Relaxed crystal structures

CaCo2O4 (Fd-3m), relaxed in r2SCAN:
{"group": "Fd-3m", "origin": 2, "cell": {"a": 8.417}, "sites": [["Ca", "8a", 0.125, 0.125, 0.125], ["Co", "16d", 0.5, 0.5, 0.5], ["O", "32e", 0.2716, 0.2716, 0.2716]]}

CaRh2O4 (P4122), relaxed in r2SCAN:
{"group": "P4_122", "cell": {"a": 6.218, "c": 8.813}, "sites": [["Ca", "4a", 0, 0.7237, 0], ["Rh", "4a", 0, 0.2483, 0], ["Rh", "4b", 0.5, 0.2502, 0], ["O", "8d", 0.975, 0.2464, 0.2346], ["O", "8d", 0.54, 0.2501, 0.2321]]}

CaCo2O4 (Cmcm), relaxed in r2SCAN:
{"group": "Cmcm", "cell": {"a": 2.917, "b": 9.414, "c": 9.615}, "sites": [["Ca", "4c", 0, 0.39, 0.25], ["Co", "8f", 0, 0.1386, 0.0683], ["O", "4c", 0, 0.0627, 0.25], ["O", "4b", 0, 0.5, 0], ["O", "8f", 0, 0.2372, 0.6043]]}

CaCoRhO4 (Pnma), relaxed in r2SCAN:
{"group": "Pnma", "cell": {"a": 8.943, "b": 3.007, "c": 10.482}, "sites": [["Ca", "4c", 0.2369, 0.25, 0.1659], ["Co", "4c", 0.05, 0.25, 0.3901], ["Rh", "4c", 0.0926, 0.25, 0.8995], ["O", "4c", 0.0815, 0.25, 0.5695], ["O", "4c", 0.3162, 0.25, 0.8409], ["O", "4c", 0.3804, 0.25, 0.531], ["O", "4c", 0.4633, 0.25, 0.2797]]}

CaCo2O4 (P-6), no spin, relaxed in r2SCAN:
{"group": "P-6", "cell": {"a": 8.81, "c": 2.928}, "sites": [["Ca", "1a", 0, 0, 0], ["Ca", "1e", "2/3", "1/3", 0], ["Ca", "1d", "1/3", "2/3", 0.5], ["Co", "3j", 0.9877, 0.3423, 0], ["Co", "3k", 0.0107, 0.653, 0.5], ["O", "3j", 0.1208, 0.6013, 0], ["O", "3k", 0.883, 0.3994, 0.5], ["O", "3j", 0.3051, 0.2007, 0], ["O", "3k", 0.7201, 0.8152, 0.5]]}
